Relaxed surfaces of Mg6GeSb (P4/nmm)

Miller indices refer to the conventional cell with roughly a = 4.5 Å, c = 18.4 Å. A slab's termination, or an adsorbate's site, needn't be the most stable one. Unless it was free, the lattice is the bulk crystal's, which may come from another functional.

A (103) slab (6 Ge, 36 Mg and 6 Sb atoms), relaxed in r2SCAN:
48
Lattice="4.5444 0 0 0 22.8926 0 0 0 24.51" pbc="T T F"
Mg 3.408 8.407 7.485
Mg 3.408 5.357 7.8
Mg 1.136 13.036 7.816
Mg 3.408 16.853 7.953
Mg 1.136 20.734 7.961
Sb 1.136 10.185 8.24
Mg 3.408 2.354 8.339
Ge 3.408 14.236 8.574
Ge 1.136 18.135 8.648
Sb 3.408 22.212 8.627
Mg 1.136 6.987 9.031
Mg 3.408 11.578 9.412
Mg 1.136 3.969 9.529
Mg 1.136 15.51 9.603
Mg 3.408 19.452 9.634
Mg 1.136 0.934 10.024
Mg 3.408 5.729 10.896
Mg 1.136 10.201 11.184
Mg 3.408 2.735 11.433
Mg 3.408 14.111 11.367
Mg 1.136 18.008 11.428
Mg 3.408 22.436 11.738
Sb 1.136 7.432 12.023
Ge 3.408 11.446 12.157
Ge 1.136 15.395 12.353
Sb 3.408 19.409 12.487
Mg 1.136 4.405 12.772
Mg 1.136 1.213 13.077
Mg 3.408 8.833 13.082
Mg 1.136 12.73 13.143
Mg 3.408 16.64 13.326
Mg 1.136 21.112 13.614
Mg 3.408 3.014 14.487
Mg 1.136 7.388 14.876
Mg 3.408 11.331 14.907
Mg 3.408 22.872 14.981
Mg 1.136 15.263 15.098
Mg 3.408 19.854 15.479
Sb 1.136 4.629 15.883
Ge 3.408 8.706 15.862
Ge 1.136 12.605 15.936
Mg 1.136 1.594 16.171
Sb 3.408 16.656 16.27
Mg 3.408 6.107 16.549
Mg 1.136 9.988 16.557
Mg 3.408 13.805 16.694
Mg 1.136 21.483 16.71
Mg 1.136 18.434 17.025

A (102) slab (6 Ge, 36 Mg and 6 Sb atoms), relaxed in r2SCAN:
48
Lattice="4.5444 0 0 0 20.5137 0 0 0 26.4301" pbc="T T F"
Mg 3.408 5.761 7.386
Mg 1.136 1.303 7.668
Sb 3.408 2.851 8.087
Mg 1.136 7.606 8.231
Mg 3.408 18.049 8.371
Ge 1.136 19.422 8.848
Mg 1.136 14.281 8.893
Mg 1.136 4.689 9.218
Mg 3.408 9.644 9.205
Ge 3.408 15.597 9.438
Mg 3.408 0.376 9.579
Sb 1.136 11.589 9.839
Mg 1.136 17.022 10.233
Mg 3.408 6.772 10.309
Mg 3.408 13.142 10.737
Mg 3.408 3.681 11.134
Mg 1.136 8.689 11.155
Mg 1.136 19.81 11.598
Mg 1.136 5.617 12.184
Mg 3.408 15.993 12.206
Sb 3.408 0.874 12.4
Mg 1.136 12.15 12.707
Ge 1.136 17.424 12.958
Mg 1.136 2.709 13.23
Mg 3.408 7.738 13.2
Ge 3.408 13.536 13.472
Mg 3.408 18.81 13.723
Sb 1.136 9.573 14.03
Mg 3.408 4.829 14.246
Mg 1.136 14.967 14.224
Mg 3.408 11.15 14.832
Mg 3.408 1.758 15.275
Mg 1.136 6.765 15.296
Mg 1.136 17.818 15.693
Mg 1.136 3.674 16.121
Mg 3.408 13.938 16.197
Sb 3.408 19.372 16.591
Mg 1.136 10.07 16.851
Ge 1.136 15.363 16.992
Mg 1.136 0.803 17.225
Mg 3.408 5.757 17.212
Mg 3.408 16.679 17.537
Ge 3.408 11.538 17.583
Mg 1.136 12.911 18.059
Mg 3.408 2.84 18.199
Sb 1.136 7.596 18.343
Mg 3.408 9.143 18.762
Mg 1.136 4.685 19.044

A (001) slab (4 Ge, 24 Mg and 4 Sb atoms), relaxed in r2SCAN with the first 18 atoms held:
32
Lattice="6.4268 0 0 0 6.4268 0 0 0 32.7104" pbc="T T F"
Mg 0 1.607 12.106
Mg 3.213 1.607 12.106
Mg 0 4.82 12.106
Mg 3.213 4.82 12.106
Ge 4.82 0 13.699
Ge 1.607 3.213 13.699
Mg 0 1.607 15.279
Mg 3.213 1.607 15.279
Mg 0 4.82 15.279
Mg 3.213 4.82 15.279
Sb 1.607 0 17.051
Sb 4.82 3.213 17.051
Mg 0 1.607 19.128
Mg 3.213 1.607 19.128
Mg 0 4.82 19.128
Mg 3.213 4.82 19.128
Mg 4.82 0 21.225
Mg 1.607 3.213 21.225
Sb 4.82 0 7.222
Mg 3.226 1.594 8.917
Mg 6.414 1.594 8.917
Mg 3.226 4.833 8.917
Mg 6.414 4.833 8.917
Ge 1.607 0 10.557
Ge 4.82 3.213 10.557
Mg 1.607 0 21.387
Mg 4.82 3.213 21.387
Mg 0.03 1.637 23.579
Mg 3.183 1.637 23.579
Mg 0.03 4.79 23.579
Mg 3.183 4.79 23.579
Sb 1.607 3.213 25.385

A (101) slab (6 Ge, 36 Mg and 6 Sb atoms), relaxed in r2SCAN:
48
Lattice="4.5444 0 0 0 18.9435 0 0 0 26.872" pbc="T T F"
Mg 1.136 14.103 7.266
Ge 3.408 15.509 7.527
Mg 3.408 5.509 7.669
Mg 1.136 16.983 7.912
Mg 1.136 7.494 8.119
Mg 3.408 9.709 8.618
Mg 1.136 1.204 8.674
Sb 1.136 11.678 8.847
Sb 3.408 2.832 8.967
Mg 3.408 13.442 9.339
Mg 1.136 4.818 9.647
Mg 3.408 16.459 10.088
Mg 3.408 7.125 10.293
Ge 1.136 18.051 10.468
Mg 1.136 9.195 10.724
Mg 3.408 0.634 10.836
Mg 1.136 12.86 11.505
Mg 3.408 4.26 11.726
Ge 3.408 14.382 11.974
Mg 1.136 15.93 12.325
Mg 1.136 6.39 12.355
Mg 3.408 8.673 12.924
Mg 1.136 0.045 13.066
Sb 1.136 10.639 13.376
Sb 3.408 1.763 13.496
Mg 3.408 12.357 13.806
Mg 1.136 3.729 13.948
Mg 3.408 6.013 14.517
Mg 3.408 15.416 14.547
Ge 1.136 16.964 14.898
Mg 1.136 8.142 15.146
Mg 3.408 18.486 15.367
Mg 1.136 11.768 16.036
Mg 3.408 3.208 16.148
Ge 3.408 13.295 16.404
Mg 1.136 5.277 16.579
Mg 1.136 14.887 16.784
Mg 3.408 7.585 17.225
Mg 1.136 17.904 17.533
Sb 1.136 9.57 17.905
Sb 3.408 0.724 18.025
Mg 3.408 11.198 18.198
Mg 1.136 2.694 18.254
Mg 3.408 4.909 18.753
Mg 3.408 14.363 18.96
Mg 1.136 6.893 19.203
Ge 1.136 15.837 19.345
Mg 3.408 17.243 19.606

A (203) slab (10 Ge, 60 Mg and 10 Sb atoms), relaxed in r2SCAN:
80
Lattice="4.5444 0 0 0 39.2261 0 0 0 26.4829" pbc="T T F"
Mg 3.408 6.222 7.412
Mg 1.136 14.848 8.01
Mg 1.136 1.799 8.1
Mg 1.136 8.152 8.078
Sb 3.408 3.389 8.382
Ge 3.408 16.212 8.433
Mg 3.408 10.306 8.845
Mg 1.136 17.629 9.002
Mg 3.408 37.318 9.166
Mg 1.136 5.332 9.311
Sb 1.136 12.236 9.281
Mg 3.408 25.025 9.546
Ge 1.136 38.747 9.488
Mg 3.408 13.936 9.977
Mg 3.408 1.043 10.079
Mg 1.136 20.6 10.099
Mg 1.136 33.634 10.113
Mg 3.408 7.535 10.203
Mg 1.136 26.95 10.263
Sb 3.408 22.2 10.535
Ge 3.408 34.996 10.513
Mg 1.136 9.535 10.867
Mg 3.408 29.107 10.973
Mg 3.408 16.849 11.097
Mg 1.136 36.507 11.144
Mg 3.408 4.522 11.319
Mg 1.136 24.054 11.405
Sb 1.136 31.068 11.367
Ge 1.136 18.366 11.702
Mg 1.136 13.09 12.059
Mg 3.408 32.707 12.106
Mg 1.136 0.183 12.193
Mg 1.136 6.561 12.179
Mg 3.408 19.854 12.285
Mg 3.408 26.37 12.33
Ge 3.408 14.541 12.691
Sb 3.408 1.848 12.831
Mg 3.408 8.759 12.998
Mg 1.136 28.429 13.083
Mg 1.136 16.047 13.248
Mg 3.408 35.684 13.235
Mg 3.408 23.302 13.4
Mg 1.136 3.747 13.485
Sb 1.136 10.658 13.652
Ge 1.136 37.19 13.792
Mg 1.136 25.361 14.153
Mg 1.136 31.877 14.198
Mg 3.408 5.945 14.304
Mg 3.408 12.322 14.289
Mg 1.136 19.025 14.377
Mg 3.408 38.641 14.424
Ge 3.408 33.365 14.781
Sb 3.408 20.664 15.116
Mg 3.408 27.677 15.078
Mg 1.136 7.984 15.164
Mg 3.408 15.224 15.339
Mg 1.136 34.883 15.386
Mg 1.136 22.625 15.51
Mg 3.408 2.97 15.616
Sb 1.136 29.531 15.948
Ge 1.136 16.736 15.97
Mg 3.408 24.782 16.22
Mg 1.136 4.97 16.28
Mg 1.136 11.462 16.404
Mg 3.408 18.098 16.369
Mg 3.408 31.132 16.384
Mg 1.136 37.795 16.506
Mg 1.136 26.707 16.936
Ge 3.408 12.985 16.995
Sb 3.408 0.269 17.202
Mg 3.408 7.174 17.172
Mg 1.136 14.414 17.317
Mg 3.408 34.102 17.481
Mg 1.136 2.199 17.638
Ge 1.136 35.52 18.049
Sb 1.136 9.117 18.101
Mg 3.408 4.353 18.404
Mg 3.408 10.706 18.382
Mg 3.408 36.884 18.472
Mg 1.136 6.284 19.071

A (115) slab (10 Ge, 60 Mg and 10 Sb atoms), relaxed in r2SCAN:
80
Lattice="6.4268 0 0 3.2134 24.4204 0 0 0 24.7517" pbc="T T F"
Sb 6.427 0.646 7.126
Mg 4.75 22.604 7.188
Mg 8.103 22.604 7.188
Mg 1.562 3.252 7.413
Mg 4.865 3.252 7.413
Ge 3.213 20.368 7.401
Mg 6.427 5.995 7.471
Mg 3.213 5.946 7.61
Sb 3.213 11.219 7.741
Mg 4.84 13.713 7.71
Mg 8.014 13.713 7.71
Ge 3.213 15.86 7.699
Mg 4.679 18.098 7.661
Mg 8.174 18.098 7.661
Mg 1.586 8.701 7.776
Mg 4.84 8.701 7.776
Mg 1.579 1.012 9.638
Mg 4.848 1.012 9.638
Mg 4.795 20.499 9.619
Mg 8.059 20.499 9.619
Sb 6.427 22.897 9.569
Ge 6.427 18.245 9.774
Mg 4.785 15.931 9.948
Mg 8.069 15.931 9.948
Mg 3.213 3.688 9.988
Mg 6.427 3.877 10.045
Ge 6.427 13.707 10.055
Mg 1.607 6.507 10.206
Mg 4.82 6.507 10.206
Mg 1.648 11.509 10.167
Mg 4.779 11.509 10.167
Sb 6.427 9.107 10.365
Mg 4.808 18.299 12.032
Mg 8.046 18.299 12.032
Sb 3.213 20.74 12.061
Mg 4.819 23.349 12.094
Mg 8.035 23.349 12.094
Ge 3.213 16.094 12.282
Mg 6.427 1.586 12.351
Mg 3.213 1.692 12.401
Mg 4.843 13.849 12.376
Mg 8.011 13.849 12.376
Ge 3.213 11.605 12.469
Mg 1.608 4.35 12.658
Mg 4.819 4.35 12.658
Sb 3.213 6.959 12.691
Mg 1.619 9.399 12.72
Mg 4.808 9.399 12.72
Sb 6.427 18.591 14.387
Mg 4.82 21.191 14.546
Mg 8.034 21.191 14.546
Mg 4.779 16.19 14.585
Mg 8.074 16.19 14.585
Ge 6.427 13.991 14.697
Mg 6.427 23.821 14.706
Mg 1.642 11.768 14.803
Mg 4.785 11.768 14.803
Mg 3.213 24.011 14.763
Ge 6.427 9.454 14.978
Mg 1.634 2.267 15.113
Mg 4.792 2.267 15.113
Mg 1.632 7.2 15.133
Mg 4.795 7.2 15.133
Sb 6.427 4.801 15.183
Mg 4.84 13.986 17.041
Mg 8.014 13.986 17.041
Sb 3.213 16.479 17.011
Mg 4.84 18.998 16.976
Mg 8.013 18.998 16.976
Mg 1.747 9.601 17.091
Mg 4.679 9.601 17.091
Ge 3.213 11.838 17.053
Mg 3.213 21.752 17.142
Mg 1.652 0.026 17.339
Mg 4.775 0.026 17.339
Mg 6.427 21.704 17.281
Ge 3.213 7.331 17.351
Sb 3.213 2.632 17.626
Mg 1.677 5.095 17.564
Mg 4.75 5.095 17.564
